Relaxed point defects in CaSi2B2O8 (Pnma)

Each is one defect in a periodic cell, named by the atoms that it adds and removes. Nearby atoms may have rearranged, and its site needn't be the most stable one. Unless it was free, the lattice is the bulk crystal's, which may come from another functional.

One interstitial Br atom (B16BrCa8O64Si16, charge -1), loosely relaxed in r2SCAN:
105
Lattice="-8.0381 -7.7341 0 8.0381 -7.7341 0 0 -7.7341 8.7725" pbc="T T T"
Br -3.294 -9.668 0.133
O 2.491 -11.642 0.579
O -5.608 -7.778 0.618
O 2.494 -7.693 0.578
O 2.431 -3.832 0.617
Ca 0.932 -13.521 0.675
B -2.047 -12.352 0.654
B -2.05 -6.988 0.657
Ca 0.933 -5.819 0.674
O -1.417 -13.655 0.776
B 5.969 -7.198 0.767
O -1.418 -5.686 0.788
B -2.07 -4.409 0.769
O -0.979 -11.382 1.09
O -0.983 -7.961 1.088
O 7.011 -8.176 1.214
O -1.028 -3.429 1.213
O 4.074 -9.668 1.372
O -3.187 -12.23 1.557
O -3.19 -7.112 1.564
O 4.826 -12.158 1.692
Si -4.456 -11.205 1.73
Si 3.559 -11.161 1.702
Si 3.562 -8.175 1.702
Si -4.457 -8.14 1.732
O 4.829 -7.18 1.693
O -4.537 -9.672 2.356
Si -0.492 -11.194 2.632
Si -0.492 -8.148 2.63
Si -0.375 -15.908 2.711
O 0.791 -12.159 2.75
O 0.793 -7.183 2.746
Si -0.376 -3.432 2.71
O 0.816 -14.805 2.751
O -0.014 -9.671 2.833
O 0.815 -4.535 2.754
O 0.214 -17.404 2.982
O -4.908 -11.775 3.214
O 2.959 -11.206 3.209
O 2.963 -8.128 3.21
O -4.911 -7.577 3.22
B 1.927 -14.688 3.729
Ca 4.825 -13.573 3.686
Ca -3.213 -13.503 3.687
B -6.109 -12.388 3.73
B 1.854 -12.078 3.74
B 1.853 -7.263 3.74
O -1.517 -15.515 3.786
O -1.593 -11.587 3.76
O 6.516 -11.559 3.78
O -1.591 -7.753 3.76
O 2.377 -13.358 4.04
O 2.371 -5.984 4.049
Ca -4.958 -9.667 4.811
O -2.541 -17.405 5.007
O 1.532 -15.466 4.95
O -6.497 -11.606 4.951
O 1.416 -11.387 4.973
O -2.58 -9.669 4.954
O 1.413 -7.959 4.97
B -1.946 -16.078 5.074
B -1.988 -10.988 5.069
B 6.093 -10.998 5.07
Ca 3.121 -9.671 5.133
B -1.987 -8.352 5.069
O -3.027 -15.125 5.51
O 5.013 -11.952 5.508
O 5.003 -15.158 5.56
O -3.037 -11.914 5.56
O -0.055 -13.507 5.792
O -0.048 -5.833 5.79
O -0.817 -18.754 6.007
O -0.821 -16.056 6.017
O -0.895 -10.996 6.041
O -0.896 -8.344 6.042
Si 0.436 -19.779 6.055
Si 0.431 -15.029 6.059
Si 0.387 -11.975 6.079
Si 0.388 -7.367 6.078
Si -3.606 -14.912 7.02
Si 4.438 -12.16 7.02
O 3.197 -18.671 7.129
O 3.195 -16.133 7.124
O -4.853 -15.95 7.099
Si 4.417 -15.088 7.075
Si -3.623 -11.987 7.075
O 3.188 -11.126 7.098
O 3.77 -13.619 7.228
O -4.278 -13.454 7.218
O 1.004 -19.62 7.573
O -7.074 -15.161 7.6
O 1.008 -15.179 7.573
O 0.965 -11.916 7.6
O -2.349 -19.804 8.027
Ca -0.715 -17.418 8.026
O -2.359 -14.991 8.031
B 2.103 -18.717 8.072
B -5.96 -16.061 8.06
B 2.102 -16.084 8.071
B 2.079 -11.017 8.06
Ca -0.909 -9.671 8.103
O 1.519 -9.672 8.078
O 5.537 -15.438 8.201
O -2.498 -11.645 8.2
O 1.536 -17.401 8.272

One interstitial Br atom (B16BrCa8O64Si16, charge +1), relaxed in r2SCAN:
105
Lattice="-8.0381 -7.7341 0 8.0381 -7.7341 0 0 -7.7341 8.7725" pbc="T T T"
O -5.349 -7.584 0.488
O 2.69 -4.02 0.487
O -1.467 -13.541 0.612
O 2.442 -11.532 0.598
O 2.441 -7.806 0.598
O -1.468 -5.796 0.61
Ca 0.929 -13.471 0.682
B -2.023 -12.211 0.726
B -2.023 -7.126 0.726
B 5.897 -7.087 0.72
Ca 0.928 -5.866 0.682
B -2.141 -4.516 0.72
O -0.943 -11.284 1.178
Br -6.93 -9.664 1.194
O -0.943 -8.053 1.177
O 6.882 -8.055 1.246
O -1.156 -3.548 1.245
O -3.902 -9.668 1.39
O 4.153 -9.668 1.462
O 4.751 -12.282 1.618
O 4.751 -7.055 1.618
O -3.099 -12.18 1.708
Si -4.367 -11.198 1.681
Si 3.577 -11.171 1.693
Si 3.577 -8.166 1.693
Si -4.367 -8.139 1.682
O -3.099 -7.158 1.707
Si -0.519 -15.836 2.73
O 0.781 -14.874 2.741
Si -0.393 -11.168 2.708
Si -0.393 -8.169 2.708
O 0.781 -4.462 2.742
Si -0.52 -3.502 2.73
O 0.826 -12.225 2.762
O 0.826 -7.112 2.762
O 0.158 -9.668 2.953
O -0.056 -17.403 3.069
O -5.039 -11.283 3.16
O 3.006 -11.278 3.212
O -5.039 -8.054 3.16
O 3.007 -8.06 3.212
B 1.933 -14.857 3.669
Ca 4.931 -13.559 3.737
Ca -3.107 -13.514 3.738
B -6.104 -12.214 3.67
B 1.946 -12.221 3.691
B 1.946 -7.116 3.691
O -1.598 -15.431 3.829
O 2.535 -13.545 3.776
O -1.509 -11.559 3.815
O 6.439 -11.64 3.828
O -1.509 -7.778 3.815
O 2.536 -5.792 3.775
O -2.537 -17.403 5.013
O 1.544 -15.459 4.962
O -6.494 -11.613 4.962
O 1.545 -11.612 4.985
O -2.536 -9.669 5.034
Ca 3.113 -9.668 4.991
O 1.546 -7.723 4.985
B -1.944 -16.071 5.119
B -1.93 -10.985 5.108
B 6.093 -11 5.119
Ca -4.941 -9.668 5.056
B -1.93 -8.353 5.108
O -2.965 -15.106 5.586
O 5.033 -15.148 5.567
O 5.073 -11.966 5.586
O -3.004 -11.925 5.567
O -0.091 -13.526 5.843
O -0.092 -5.811 5.844
O -0.801 -18.728 6.022
O -0.801 -16.077 6.023
Si 0.436 -19.766 6.072
Si 0.437 -15.039 6.072
Si 0.433 -12.018 6.083
O -0.817 -10.995 6.07
O -0.817 -8.342 6.07
Si 0.433 -7.319 6.083
O -4.771 -16.051 7.041
O 3.267 -11.02 7.041
O 3.193 -16.086 7.125
Si -3.532 -15.005 7.086
Si 4.422 -15.047 7.07
Si 4.506 -12.067 7.085
Si -3.616 -12.026 7.07
O -4.846 -10.986 7.124
O -4.134 -13.53 7.333
O 3.904 -13.542 7.332
O 1.024 -19.679 7.583
O -6.977 -15.194 7.594
O 1.025 -15.126 7.583
O 1.061 -11.877 7.594
B -5.785 -15.922 8.011
B 2.253 -11.149 8.011
B 2.061 -18.711 8.054
Ca -0.917 -17.403 8.1
O 1.445 -17.403 8.106
B 2.061 -16.094 8.054
Ca -1.18 -9.669 8.109
O -2.459 -19.356 8.207
O -2.459 -15.451 8.207
O 5.526 -15.436 8.187
O -2.513 -11.634 8.187
O 1.796 -9.669 8.25

One interstitial Br atom (B16BrCa8O64Si16, charge +3), relaxed in r2SCAN:
105
Lattice="-8.0381 -7.7341 0 8.0381 -7.7341 0 0 -7.7341 8.7725" pbc="T T T"
Ca -5.872 -5.809 0.04
O -1.668 -13.541 0.295
B -2.234 -12.162 0.613
O 2.451 -11.387 0.646
O 2.443 -7.799 0.592
B 5.801 -7.182 0.61
O 2.445 -3.812 0.591
O -5.597 -7.966 0.65
B -2.077 -7.119 0.711
O -1.468 -5.807 0.697
Ca 0.929 -5.806 0.685
B -2.076 -4.495 0.713
O -0.931 -15.555 1.208
O -0.933 -11.524 1.207
O -1.056 -8.086 1.197
O -1.051 -3.529 1.197
O -3.819 -9.721 1.528
O 4.219 -9.626 1.526
O -3.235 -12.238 1.6
O 4.775 -12.223 1.589
O -3.271 -7.123 1.581
O 4.802 -7.109 1.598
Br -0.225 -13.544 1.654
Si -4.479 -11.188 1.702
Si 3.622 -11.103 1.735
Si -4.42 -8.246 1.735
Si 3.557 -8.159 1.702
Si -0.434 -8.129 2.696
Si -0.43 -3.485 2.697
Si -0.463 -15.995 2.761
O 0.783 -14.897 2.843
O 0.788 -12.181 2.835
Si -0.462 -11.088 2.757
O 0.808 -7.112 2.758
O 0.808 -4.504 2.76
O 0.154 -17.443 2.894
O 0.149 -9.639 2.897
O -5.03 -11.319 3.217
O 3.01 -11.26 3.236
O -5.03 -8.085 3.237
O 3.007 -8.03 3.217
O -1.641 -15.594 3.749
O 2.594 -13.539 3.745
Ca 5.036 -13.541 3.709
B -6.115 -12.227 3.708
B 1.922 -7.121 3.708
B 2.045 -14.862 3.769
Ca -3.199 -13.541 3.755
B 2.042 -12.217 3.764
O 6.481 -11.555 3.802
O -1.632 -11.499 3.753
O -1.558 -7.786 3.802
O 2.509 -5.807 3.848
O 1.574 -15.423 5.008
O 1.569 -11.655 5.003
O -6.511 -11.591 4.984
O 1.525 -7.757 4.983
O -2.58 -17.431 5.082
B -1.979 -16.123 5.097
B -1.977 -10.962 5.095
B 6.085 -11.008 5.124
Ca -4.969 -9.705 5.078
O -2.578 -9.653 5.073
Ca 3.068 -9.642 5.082
B -1.955 -8.34 5.121
O -3.013 -15.144 5.552
O 5.037 -15.112 5.579
O 5.044 -11.977 5.58
O -3.013 -11.937 5.555
O -0.152 -13.54 5.737
O -0.081 -5.807 5.844
O -0.806 -16.082 5.965
O -0.808 -11 5.969
Si 0.428 -19.763 6.088
O -0.825 -18.747 6.058
Si 0.405 -15.02 6.07
Si 0.405 -12.06 6.07
O -0.829 -8.335 6.057
Si 0.425 -7.319 6.088
O 3.151 -16.033 7.1
Si -3.559 -15.069 7.066
Si 4.426 -15.059 7.075
Si -3.561 -12.014 7.069
Si 4.428 -12.024 7.073
O 3.152 -11.05 7.097
O -4.791 -16.106 7.183
O -4.791 -10.974 7.177
O -4.134 -13.542 7.333
O 4.019 -13.541 7.458
O 1.079 -19.659 7.587
O -6.961 -15.158 7.587
O 0.968 -15.099 7.59
O 0.972 -11.987 7.589
Ca -0.933 -17.316 8.012
B 2.039 -16.046 8.038
B 2.04 -11.037 8.035
Ca -0.931 -9.766 8.013
O 1.426 -9.722 8.05
B 2.073 -18.628 8.055
O 1.427 -17.362 8.056
B -5.969 -16.19 8.056
O -2.416 -15.4 8.148
O -2.54 -19.197 8.195
O 5.499 -15.619 8.194
O -2.42 -11.68 8.151

One interstitial Br atom (B16BrCa8O64Si16, atomic moments summing to 0.9 μB), loosely relaxed in r2SCAN:
105
Lattice="-8.0381 -7.7341 0 8.0381 -7.7341 0 0 -7.7341 8.7725" pbc="T T T"
O -5.372 -7.658 0.467
O 2.667 -3.946 0.466
O -1.461 -13.55 0.604
O 2.437 -11.545 0.599
O 2.437 -7.791 0.599
O -1.461 -5.787 0.604
Ca 0.936 -13.523 0.675
B -2.033 -12.222 0.71
B -2.033 -7.116 0.709
B 5.924 -7.112 0.722
Ca 0.936 -5.814 0.675
B -2.114 -4.492 0.722
O -0.962 -11.285 1.169
O -0.961 -8.052 1.169
O 6.925 -8.062 1.254
O -1.113 -3.541 1.254
O -3.827 -9.668 1.443
O 4.138 -9.668 1.445
Br -6.815 -9.668 1.498
O 4.767 -12.259 1.609
O 4.767 -7.078 1.608
O -3.125 -12.201 1.669
Si -4.376 -11.185 1.669
Si 3.577 -11.171 1.686
Si -4.376 -8.151 1.669
Si 3.577 -8.166 1.686
O -3.124 -7.136 1.668
O 0.823 -12.219 2.748
Si -0.405 -11.172 2.695
Si -0.405 -8.166 2.695
O 0.823 -7.118 2.747
Si -0.509 -15.873 2.763
O 0.774 -14.866 2.801
O 0.774 -4.471 2.801
Si -0.509 -3.464 2.763
O 0.138 -9.669 2.941
O -4.995 -11.329 3.176
O 3.003 -11.27 3.203
O 3.003 -8.067 3.203
O -4.995 -8.008 3.176
O -0.3 -17.403 3.366
B 1.943 -14.846 3.687
Ca 4.92 -13.573 3.726
Ca -3.118 -13.499 3.726
B -6.095 -12.224 3.687
B 1.941 -12.209 3.685
B 1.94 -7.128 3.684
O -1.616 -15.359 3.82
O 2.531 -13.526 3.79
O 6.422 -11.712 3.82
O -1.52 -11.566 3.804
O -1.52 -7.772 3.804
O 2.531 -5.811 3.789
O -2.541 -17.403 4.977
O 1.578 -15.462 4.986
O -6.46 -11.609 4.987
O 1.534 -11.598 4.97
O -2.531 -9.669 5.015
Ca 3.109 -9.668 5.02
O 1.534 -7.739 4.97
B -1.956 -16.055 5.087
B -1.928 -10.984 5.103
B 6.082 -11.017 5.087
Ca -4.921 -9.668 5.058
B -1.927 -8.354 5.103
O 5.037 -15.155 5.574
O -2.987 -15.108 5.582
O 5.052 -11.964 5.582
O -3 -11.917 5.574
O -0.088 -13.533 5.813
O -0.088 -5.804 5.814
O -0.809 -18.735 6.003
O -0.809 -16.07 6.003
Si 0.436 -19.762 6.065
Si 0.436 -15.043 6.065
Si 0.433 -12.027 6.072
O -0.811 -10.996 6.052
O -0.811 -8.341 6.052
Si 0.433 -7.311 6.072
O -4.778 -16.051 7.032
O 3.26 -11.02 7.032
O 3.205 -16.086 7.141
Si 4.45 -15.061 7.088
Si -3.551 -15.005 7.085
Si 4.487 -12.066 7.085
Si -3.588 -12.011 7.088
O -4.834 -10.986 7.141
O 3.927 -13.557 7.352
O -4.11 -13.515 7.352
O 1.016 -19.674 7.582
O -6.979 -15.144 7.577
O 1.017 -15.131 7.581
O 1.059 -11.927 7.577
B -5.85 -16.021 7.975
B 2.188 -11.05 7.975
O 1.618 -9.669 8.003
B 2.062 -18.716 8.057
Ca -0.926 -17.403 8.083
O 1.449 -17.403 8.111
B 2.062 -16.089 8.057
Ca -0.939 -9.669 8.145
O -2.453 -19.36 8.188
O 5.567 -15.467 8.187
O -2.452 -15.446 8.187
O -2.471 -11.604 8.187

One interstitial Br atom (B16BrCa8O64Si16, charge +2, atomic moments summing to 0.9 μB), loosely relaxed in r2SCAN:
105
Lattice="-8.0381 -7.7341 0 8.0381 -7.7341 0 0 -7.7341 8.7725" pbc="T T T"
O -1.835 -5.8 0.268
O 2.478 -11.581 0.59
O -5.56 -7.756 0.59
O 2.65 -7.801 0.623
B -2.236 -7.132 0.649
Br 2.822 -5.801 0.643
B -2.236 -4.469 0.649
O 2.647 -3.801 0.622
O -1.458 -13.534 0.655
Ca 0.936 -13.534 0.681
B -2.023 -12.21 0.738
B 6.017 -7.125 0.738
Ca 0.259 -5.799 0.682
O -0.966 -11.272 1.177
O 7.073 -8.062 1.176
O -1.003 -7.884 1.156
O -1.003 -3.716 1.156
O 4.2 -9.735 1.503
O -3.837 -9.601 1.503
O 4.802 -12.239 1.684
O -3.1 -12.142 1.749
Si 3.567 -11.211 1.724
Si -4.47 -8.125 1.724
O 4.94 -7.191 1.749
O -3.235 -7.096 1.684
Si -4.307 -11.082 1.814
Si 3.736 -8.252 1.816
Si -0.39 -15.893 2.703
Si -0.39 -11.176 2.704
Si -0.424 -8.15 2.668
O 0.836 -7.132 2.706
O 0.836 -4.47 2.707
Si -0.425 -3.451 2.668
O 0.84 -14.854 2.763
O 0.839 -12.217 2.764
O 0.116 -17.417 2.884
O 0.118 -9.652 2.884
O 2.994 -11.276 3.237
O -5.024 -11.249 3.244
O -5.043 -8.059 3.237
O 3.015 -8.086 3.244
B 1.942 -14.848 3.72
B -6.106 -12.209 3.664
B 1.942 -12.221 3.72
B 1.932 -7.126 3.664
O 2.565 -5.8 3.729
O -1.473 -15.474 3.835
Ca -2.976 -13.535 3.796
O 2.548 -13.535 3.832
Ca 4.928 -13.535 3.76
O -1.475 -11.595 3.835
O 6.512 -11.578 3.776
O -1.524 -7.758 3.777
O -2.515 -17.374 4.965
O 1.538 -15.458 5.013
O -6.509 -11.693 4.974
O 1.538 -11.611 5.014
O -2.515 -9.694 4.967
O 1.528 -7.642 4.974
B -1.913 -16.069 5.119
B -1.914 -11 5.12
B 6.128 -10.949 5.056
Ca -4.934 -9.657 5.059
Ca 3.104 -9.678 5.059
B -1.909 -8.386 5.057
O 5.052 -15.204 5.534
O 5.051 -11.864 5.534
O -2.992 -15.14 5.586
O -2.993 -11.929 5.586
O -0.1 -13.535 5.909
O -0.178 -5.801 5.87
O -0.803 -18.699 6.009
O -0.802 -8.371 6.011
Si 0.4 -19.774 6.089
O -0.814 -16.064 6.096
Si 0.438 -15.041 6.121
Si 0.437 -12.027 6.122
O -0.815 -11.006 6.096
Si 0.4 -7.295 6.09
Si 4.493 -15.071 7.035
Si 4.492 -11.997 7.036
O -4.905 -16.062 7.081
O 3.231 -16.08 7.13
Si -3.636 -15.06 7.077
O 3.957 -13.534 7.099
Si -3.637 -12.01 7.077
O -4.906 -11.007 7.08
O 3.229 -10.989 7.13
O -4.114 -13.535 7.351
O 0.971 -19.637 7.608
O -7.066 -15.165 7.608
O 1.055 -15.15 7.641
O 1.054 -11.919 7.642
B 2.095 -16.118 8.02
B 2.095 -10.951 8.021
B 2.062 -18.73 8.068
Ca -0.93 -17.413 8.112
B -5.976 -16.073 8.068
Ca -0.93 -9.657 8.113
O -2.489 -19.392 8.208
O 1.498 -17.388 8.209
O -2.623 -15.617 8.226
O 5.55 -15.411 8.207
O -2.624 -11.452 8.227
O 1.497 -9.681 8.208
